Relaxed structures: amorphous Si69Mg31 oxynitride with 25% N

A learned potential made each cell by melting and quenching, and DFT then relaxed it at 0 K.

A cell of the glass, with its volume free (Mg13N16O47Si29), relaxed in r2SCAN+rVV10:
105
Lattice="10.9077 0 0 0 10.9077 0 0 0 10.9077" pbc="T T T"
Si 0.443 6.646 0.048
Si 0.716 0.409 0.166
N 7.46 0.542 0.153
N 9.596 2.715 0.151
O 8.016 6.554 0.161
N 2.119 6.903 0.542
Si 2.519 8.611 0.529
O 1.79 1.571 0.585
N 5.141 2.25 0.563
Si 7.007 9.873 0.563
N 3.527 4.455 0.803
Si 10.711 3.781 0.89
O 8.222 8.912 0.892
O 10.403 7.472 1.069
O 10.554 0.406 1.37
Si 4.99 3.712 1.382
N 6.374 4.733 1.385
Mg 8.716 1.52 1.545
Si 8.816 7.509 1.5
O 5.979 9.986 1.842
O 3.104 8.943 1.958
N 0.628 3.652 2.327
Mg 2.26 4.942 2.476
Mg 1.17 1.598 2.555
O 8.329 6.271 2.558
Si 7.49 4.849 2.685
O 8.438 3.554 2.822
O 4.755 3.391 2.969
O 9.233 8.525 2.968
Mg 10.308 10.379 3.049
O 8.503 0.488 3.157
O 1.426 10.504 3.284
Si 2.701 9.528 3.436
Si 5.613 9.652 3.369
O 6.086 8.065 3.501
Mg 10.108 3.58 3.835
N 3.809 5.802 3.798
O 10.721 1.576 4.029
N 4.146 10.162 3.976
Si 4.859 4.546 4.12
N 6.518 5.2 4.134
O 2.374 8.192 4.334
Si 6.572 6.889 4.475
Si 8.059 0.14 4.633
Si 9.191 8.3 4.556
O 6.525 10.469 4.564
O 1.448 5.812 4.654
Si 2.833 6.718 4.768
O 10.616 7.737 4.971
O 8.074 7.233 5.098
O 9.041 9.82 5.118
O 1.972 2.251 5.207
O 9.912 5.103 5.186
O 4.416 3.609 5.395
Si 0.458 1.576 5.503
Si 0.114 6.263 5.475
Mg 4.835 10.853 5.661
O 8.09 1.275 5.788
O 5.808 7.021 5.884
Si 3.162 2.879 6.143
O 10.28 2.703 6.239
O 0.508 0.345 6.437
Mg 8.317 5.404 6.362
O 3.275 6.93 6.428
O 4.057 1.613 6.813
Si 8.747 2.301 6.875
O 7.76 3.592 7.003
Si 4.798 6.76 7.05
N 0.45 6.349 7.113
N 2.401 3.903 7.214
Mg 0.442 4.263 7.343
O 5.051 10.328 7.471
O 4.892 5.207 7.567
O 9.812 8.669 7.725
Mg 0.036 10.17 7.875
Si 4.594 0.759 8.144
O 8.934 6.124 8.125
Si 10.176 7.179 8.086
Mg 1.951 7.379 8.053
O 1.91 9.393 8.057
O 5.148 7.741 8.234
O 8.854 1.547 8.333
Mg 6.155 3.665 8.315
Si 3.498 4.532 8.273
O 10.317 3.522 8.715
O 5.871 1.502 8.936
O 4.216 3.392 9.115
O 3.362 0.551 9.236
O 2.923 5.776 9.207
O 0.294 7.297 9.444
Si 2.625 9.946 9.375
Si 9.915 2.161 9.479
O 0.04 0.821 9.58
O 7.025 4.661 9.692
Mg 9.058 4.909 9.703
Si 5.114 8.088 9.82
N 3.603 8.762 10.101
O 6.229 9.167 10.212
Si 6.205 1.447 10.572
Mg 3.276 2.464 10.612
N 5.111 6.591 10.678
N 1.528 9.865 10.735
N 10.818 5.1 10.845
Si 3.478 5.901 10.846
Si 6.627 5.691 10.901

A cell of the glass, with its volume free (Mg12N14O43Si26), relaxed in r2SCAN+rVV10:
95
Lattice="10.4236 0 0 0 10.4236 0 0 0 10.4236" pbc="T T T"
Mg 7.342 1.76 0.144
O 4.77 5.538 0.082
Si 9.97 8.914 0.26
Si 3.005 2.608 0.393
N 1.269 2.37 0.472
O 3.809 1.219 0.551
O 6.795 3.581 0.64
N 10.312 4.996 0.597
O 10.384 10.416 0.638
Si 4.889 0.032 0.73
O 5.89 7.737 0.919
Mg 7.398 8.992 1.248
N 6.421 0.39 1.392
Si 0.749 1.109 1.496
O 9.372 8.336 1.701
O 3.3 3.416 1.778
Mg 4.416 4.944 1.842
O 7.846 5.781 1.765
N 4.054 9.312 1.895
Si 7.278 4.235 2.01
Si 9.429 5.262 2.022
Si 5.012 7.923 2.334
O 2.06 0.612 2.393
N 8.782 3.747 2.605
O 10.167 1.516 2.674
O 6.043 4.14 3.049
N 4.29 6.604 2.97
Si 2.66 9.583 2.953
N 10.241 6.206 3.147
Si 10.207 7.905 3.08
O 6.426 8.544 3.117
O 1.259 8.643 3.069
Mg 5.826 0.276 3.394
Mg 2.991 2.351 3.396
Si 9.557 2.676 3.637
O 4.91 1.927 4.001
O 9.056 8.458 4.102
O 2.037 5.948 4.345
Si 5.362 3.438 4.392
Si 3.654 6.016 4.435
Si 7.466 8.365 4.428
O 3.393 9.695 4.381
O 8.511 1.767 4.524
N 0.261 3.634 4.47
O 4.043 4.378 4.47
Si 0.528 5.373 4.546
O 7.135 9.958 4.926
O 2.23 1.976 5.076
O 7.035 7.065 5.213
Si 8.197 0.613 5.63
O 6.344 3.522 5.644
O 4.049 6.942 5.676
Si 1.198 2.946 5.834
O 10.214 6.072 5.789
Mg 3.408 0.671 6.032
Mg 2.808 8.476 6.012
O 9.413 10.153 6.166
O 1.7 10.126 6.335
O 1.739 4.286 6.471
Mg 8.445 6.07 6.495
O 7.392 1.358 6.813
Mg 5.629 7.449 6.761
N 0.16 1.959 6.934
Si 0.344 0.229 6.966
Si 7.056 2.95 6.992
O 4.411 9.385 6.984
O 4.12 1.97 7.194
N 8.388 3.934 7.31
Mg 0.943 5.769 7.4
O 4.556 4.712 7.55
O 7.545 7.641 7.515
O 1.718 7.655 7.466
Si 9.644 2.973 8.01
Si 4.475 3.212 8.075
O 6.174 2.974 8.42
O 0.279 9.828 8.413
Si 4.316 9.092 8.583
O 0.441 3.871 8.68
N 9.627 6.379 8.67
N 4.809 7.476 8.734
Si 1.43 8.652 8.698
Mg 3.607 5.712 8.84
Si 8.289 7.323 8.88
O 2.801 9.406 9.126
O 1.822 5.768 9.297
Mg 7.564 4.317 9.354
O 3.557 3.301 9.471
O 7.157 6.305 9.635
O 5.226 9.974 9.619
N 9.043 2.587 9.658
Si 0.415 6.235 9.868
O 8.49 8.685 9.907
Si 5.619 6.792 10.016
Si 0.052 3.425 10.22
N 0.781 7.933 10.183

A cell of the glass, with its volume free (Mg13N16O47Si29), relaxed in r2SCAN+rVV10:
105
Lattice="10.9314 0 0 0 10.9314 0 0 0 10.9314" pbc="T T T"
O 0.018 0.115 0.1
Si 1.516 0.673 0.536
Mg 3.728 8.86 0.604
O 2.352 10.232 0.666
Si 1.989 6.05 0.768
O 5.568 9.461 0.777
Si 8.915 2.82 0.91
Mg 0.763 8.816 0.915
O 8.298 1.313 0.991
N 10.455 3.43 1.001
N 9.649 8.728 0.988
O 4.055 2.097 1.253
Mg 9.692 5.498 1.403
O 3.315 5.913 1.728
O 0.742 5.969 1.897
O 1.376 1.233 2.045
O 8.147 3.808 2.041
Si 8.781 8.418 2.35
Si 5.899 9.704 2.326
O 5.924 0.455 2.454
Si 4.944 1.746 2.532
O 8.427 6.838 2.471
O 7.527 9.519 2.528
Mg 8.172 0.53 2.746
O 5.729 3.13 2.831
O 0.93 8.174 3.096
O 2.993 3.872 3.221
Si 3.489 5.448 3.299
Si 0.603 1.102 3.412
O 9.959 1.358 3.356
Si 7.235 3.391 3.377
Si 0.821 6.509 3.439
N 4.932 8.916 3.427
O 3.919 1.383 3.75
O 9.496 8.972 3.767
O 7.658 1.983 4.018
N 4.857 5.944 4.095
O 2.242 6.173 4.147
Si 2.992 2.652 4.281
Mg 8.378 6.155 4.265
Si 0.105 9.043 4.251
N 0.73 10.577 4.344
N 10.474 6.035 4.37
O 7.349 4.516 4.532
Si 5.109 7.576 4.487
N 1.501 1.967 4.653
Mg 9.222 1.864 5.085
O 6.775 7.465 5.064
Mg 4.216 10.021 5.148
O 3.874 3.296 5.478
Mg 5.662 4.816 5.628
Si 1.12 0.619 5.712
O 4.105 8.042 5.724
O 0.299 8.289 5.689
Si 10.627 6.733 5.909
O 5.831 10.562 5.958
O 9.002 6.882 6.257
O 2.379 10.669 6.38
O 8.274 0.593 6.513
Si 7.557 7.622 6.505
N 10.803 1.292 6.639
Mg 2.681 7.004 6.639
O 0.762 6.101 6.935
O 7.795 9.106 7.021
Si 6.999 10.536 7.001
Si 3.954 3.115 7.11
O 4.528 1.612 7.315
Si 9.409 1.197 7.53
N 5.064 4.281 7.51
O 6.733 6.695 7.519
O 2.445 3.226 7.703
O 8.779 2.692 7.765
Si 2.363 10.05 7.965
O 2.287 8.412 8.108
Mg 1.152 1.984 8.394
Mg 1.443 4.906 8.359
O 3.86 10.361 8.44
Si 4.928 0.63 8.529
N 6.517 0.004 8.637
N 3.228 6.031 8.569
O 8.421 5.136 8.705
N 1.147 10.862 8.702
Si 4.599 5.021 8.948
O 9.413 0.42 8.983
Si 9.185 3.749 8.983
N 10.878 3.558 9.142
Si 7.28 6.284 9.05
Si 3.017 7.495 9.378
O 10.33 8.849 9.482
Si 10.719 10.405 9.52
O 5.913 5.67 9.693
N 7.789 7.682 9.829
O 4.39 8.209 9.79
O 4.629 1.402 9.917
Mg 6.181 8.936 9.897
Mg 7.706 1.058 10.035
O 4.091 3.923 10.114
O 8.344 3.05 10.254
Si 9.361 7.828 10.474
N 1.934 2.134 10.571
O 10.016 6.366 10.646
Si 3.669 2.484 10.665
Si 0.659 3.462 10.718
O 1.651 4.781 10.746
N 2.116 7.511 10.879

A cell of the glass, with its volume free (Mg12N14O45Si27), relaxed in r2SCAN+rVV10:
98
Lattice="10.4784 0 0 0 10.4784 0 0 0 10.4784" pbc="T T T"
N 0.85 3.571 0.147
O 3.77 2.863 0.232
N 1.339 0.758 0.418
Si 0.176 2.14 0.625
Si 0.093 5.012 0.567
Si 8.397 8.094 0.558
O 5.702 0.815 0.652
O 9.882 8.678 0.821
Mg 4.704 5.84 0.863
Si 7.489 4.068 1.031
N 9.068 4.571 1.387
Mg 6.087 9.395 1.365
Mg 9.587 0.009 1.616
O 6.383 5.11 1.62
O 7.348 2.627 1.749
Si 3.553 3.078 1.822
Si 2.118 0.468 1.928
N 4.994 7.714 1.855
Si 6.156 1.594 1.991
N 3.323 4.747 2.012
O 7.695 8.239 1.988
O 3.365 9.884 1.951
O 2.354 7.418 2.059
O 10.087 1.888 2.249
N 0.538 5.745 2.213
Mg 0.446 7.997 2.338
O 2.431 1.987 2.447
Si 3.654 8.35 2.544
Si 2.193 5.792 2.571
Mg 6.628 6.78 2.575
O 6.874 0.307 2.793
N 4.883 2.411 2.809
Si 9.652 5.001 2.897
O 1.018 10.148 2.862
O 8.556 6.003 3.584
O 9.296 10.099 3.696
Si 9.763 2.257 3.839
O 10.021 3.856 3.988
Si 7.819 0.194 4.207
O 2.317 5.995 4.197
O 4.447 0.301 4.388
Si 4.598 1.916 4.416
O 0.65 8.258 4.374
N 3.448 8.271 4.381
N 8.206 1.868 4.495
O 6.198 6.495 4.481
Si 0.426 10.129 4.614
O 0.406 1.474 4.728
Si 7.639 5.87 4.926
Si 1.918 7.418 4.994
Mg 4.368 6.306 5.119
Si 3.502 9.775 5.223
O 7.025 9.818 5.255
O 3.302 2.409 5.402
O 1.994 10.281 5.378
O 7.647 4.391 5.452
N 5.693 2.595 5.57
Si 7.408 2.782 5.751
O 8.187 7.083 5.848
Mg 6.328 8.209 5.933
O 10.156 9.997 6.119
O 3.913 4.75 6.205
Mg 1.47 2.238 6.343
Si 4.371 3.187 6.496
N 1.982 6.899 6.56
O 4.191 9.646 6.704
O 5.077 6.969 6.882
Si 2.542 5.377 7.088
O 7.933 2.449 7.195
O 1.605 4.077 7.154
Si 8.449 7.222 7.454
Si 10.069 9.52 7.642
O 7.195 8.325 7.782
O 7.916 5.783 7.943
N 9.837 7.899 7.923
O 4.239 2.804 8.025
O 8.747 10.402 8.233
O 1.502 1.792 8.309
Si 4.411 9.705 8.297
Si 4.504 6.722 8.382
O 0.985 9.732 8.539
O 5.904 10.443 8.511
Mg 1.118 7.111 8.562
N 3.124 5.767 8.657
Si 7.37 9.686 8.661
Mg 8.503 2.524 8.963
O 4.308 8.268 8.992
O 3.418 0.215 9.126
Si 1.757 0.519 9.232
Mg 2.405 3.567 9.172
Si 7.229 5.57 9.39
O 5.65 6.105 9.434
Mg 4.891 1.778 9.589
N 7.342 3.968 9.835
O 0.32 6.152 9.992
O 7.482 9.269 10.234
O 8.022 6.718 10.297
O 9.342 1.505 10.398

A cell of the glass, with its volume free (Mg13N16O45Si28), relaxed in r2SCAN+rVV10:
102
Lattice="10.687 0 0 0 10.687 0 0 0 10.687" pbc="T T T"
Si 2.606 7.436 0.072
N 3.415 8.932 0.076
O 0.9 10.067 0.137
O 4.935 2.749 0.295
O 9.474 8.55 0.43
O 3.694 6.251 0.537
Si 7.645 4.839 0.575
O 5.68 0.233 0.671
O 0.525 2.369 0.722
O 2.672 3.853 0.838
Mg 5.551 8.909 0.802
N 2.964 0.947 0.862
O 1.225 7.584 0.94
Si 0.23 8.889 1.04
O 8.842 1.378 1.133
Si 9.659 2.8 1.069
N 7.945 6.434 1.104
Si 4.662 1.375 1.189
Si 2.027 2.407 1.309
Si 3.362 5.077 1.649
O 7.066 3.93 1.821
O 9.699 3.565 2.524
O 4.7 4.692 2.464
N 6.773 8.451 2.557
N 0.268 9.519 2.634
Mg 2.436 9.881 2.575
Si 5.729 3.451 2.734
O 2.331 5.747 2.677
Si 7.853 7.176 2.686
Mg 9.346 0.385 2.762
N 4.913 1.956 2.759
O 1.991 2.483 2.918
O 9.385 7.487 3.214
O 7.534 0.286 3.493
N 3.49 8.243 3.453
Mg 8.229 4.115 3.645
Mg 0.472 3.281 3.751
Si 6.845 9.536 3.835
O 7.514 6.041 3.92
Si 2.653 6.843 3.852
Si 10.578 8.367 3.871
O 6.565 3.314 4.093
O 10.283 1.431 4.161
Mg 3.366 2.001 4.239
O 1.118 7.337 4.323
N 2.849 0.049 4.42
Mg 6.342 1.446 4.582
O 5.424 10 4.572
Si 3.826 9.387 4.699
Mg 0.993 0.199 4.999
O 7.793 8.941 5.039
O 3.16 5.924 5.117
O 1.074 4.278 5.194
N 10.453 9.204 5.369
O 8.982 3.154 5.555
Si 7.18 6.272 5.557
Si 9.748 1.675 5.704
O 5.894 7.222 5.713
Si 2.482 4.581 5.857
N 3.519 3.211 6
Si 8.925 9.551 6.046
O 8.719 0.486 6.116
O 6.834 4.8 6.083
Mg 1.403 8.042 6.25
N 3.536 8.687 6.291
O 8.537 6.596 6.379
O 0.441 1.404 6.49
N 6.754 2.164 6.553
Si 7.687 3.538 6.604
Si 4.901 7.792 6.884
O 2.251 5.248 7.402
Si 3.714 2.717 7.599
N 0.217 7.133 7.57
N 8.577 8.877 7.604
O 5.718 9.12 7.587
Si 9.246 7.276 7.704
Mg 3.863 10.147 7.739
O 4.688 1.276 7.855
Si 6.362 1.457 7.949
O 8.407 4.061 7.958
O 4.735 6.805 8.081
Si 1.017 5.899 8.312
Mg 0.963 1.484 8.371
O 2.457 2.63 8.534
O 4.698 3.822 8.52
Si 7.124 9.212 8.475
O 7.11 0.169 8.619
Mg 3.693 5.508 8.824
O 2.344 10.642 8.822
O 9.942 2.139 8.929
O 0.14 4.693 8.899
Si 9.553 3.671 9.056
O 8.762 6.734 9.196
O 6.729 2.339 9.313
O 2.084 6.573 9.43
Si 5.676 3.478 9.775
N 7.034 8.633 10.046
O 6.388 4.853 10.193
Si 2.473 10.325 10.402
Si 8.278 7.595 10.515
Mg 7.462 0.722 10.58
N 8.944 3.912 10.658

A cell of the glass, with its volume free (Mg12N14O45Si27), relaxed in r2SCAN+rVV10:
98
Lattice="10.5296 0 0 0 10.5296 0 0 0 10.5296" pbc="T T T"
O 2.267 4.697 0.004
Mg 3.965 3.608 0.087
O 6.294 9.563 0.326
O 5.435 1.606 0.408
N 5.177 7.11 0.398
O 1.919 7.43 0.406
O 2.702 1.93 0.613
Si 1.374 5.908 0.568
Si 4.871 8.728 0.638
Mg 8.28 9.269 0.608
Mg 9.501 1.326 1.155
N 8.902 6.901 1.629
Mg 6.372 2.895 1.78
Mg 5.496 5.758 1.814
O 0.543 2.129 1.908
Si 2.046 1.586 2.036
N 4.586 3.992 1.992
O 7.208 4.714 1.965
O 9.154 10.182 2.131
N 1.022 5.734 2.234
O 4.78 8.936 2.244
O 2.129 10.497 2.341
O 8.632 2.533 2.582
Si 8.03 5.838 2.715
Si 10.284 6.781 2.711
Mg 10.434 3.753 2.759
N 0.296 8.335 3.228
O 2.617 2.504 3.272
Si 3.82 3.644 3.395
O 6.811 6.76 3.39
Si 1.571 9.449 3.475
O 6.536 1.563 3.562
Si 4.518 9.338 3.731
Si 9.56 9.747 3.657
N 9.369 5.609 3.755
Mg 2.088 6.551 3.921
O 4.362 0.386 4.007
Si 8.083 1.958 3.986
N 2.979 8.714 4.243
O 3.307 5.017 4.263
O 8.416 8.724 4.282
O 0.525 10.472 4.284
O 8.798 0.622 4.613
O 4.734 3.014 4.607
Si 7.111 7.847 4.594
O 5.74 8.726 4.636
Si 5.286 1.523 4.667
O 0.194 3.4 4.671
Si 10.305 4.936 5.144
O 7.851 3.054 5.168
Mg 1.084 1.661 5.297
O 0.949 5.965 5.311
O 5.379 5.527 5.689
Si 3.781 5.401 5.816
O 7.443 7.018 5.967
Si 3.113 8.528 6.023
O 3.343 6.937 6.055
O 5.717 1.087 6.151
O 2.764 1.911 6.199
O 1.646 8.929 6.442
O 9.395 4.724 6.467
Mg 8.779 0.121 6.641
Si 8.234 3.606 6.66
Si 6.42 6.014 6.829
O 4.271 9.432 6.765
O 3.279 4.433 6.97
O 7.077 9.689 7.111
N 0.341 0.628 7.223
O 9.634 8.905 7.238
Si 5.61 10.327 7.159
Si 2.707 2.956 7.378
N 7.036 4.517 7.452
Si 0.576 9.49 7.536
N 8.743 2.255 7.603
O 1.078 3.188 7.809
Mg 7.953 8.116 7.924
Si 10.475 2.002 8.054
N 6.076 6.952 8.153
O 5.458 0.421 8.691
O 3.305 2.566 8.841
O 3.417 7.105 8.861
O 1.32 9.023 8.927
Si 6.876 4.639 9.148
Si 8.477 2.119 9.348
Si 4.933 6.608 9.343
O 5.277 4.883 9.582
N 10.138 2.188 9.75
O 8.78 8.019 9.746
Si 2.571 8.288 9.704
Mg 3.704 0.871 9.83
O 7.322 3.197 9.796
O 7.92 5.604 9.891
Mg 1.412 3.06 10
Si 6.327 0.524 10.136
N 7.994 0.7 10.113
O 10.486 5.864 10.225
N 3.64 9.44 10.281
Si 9.05 6.597 10.455
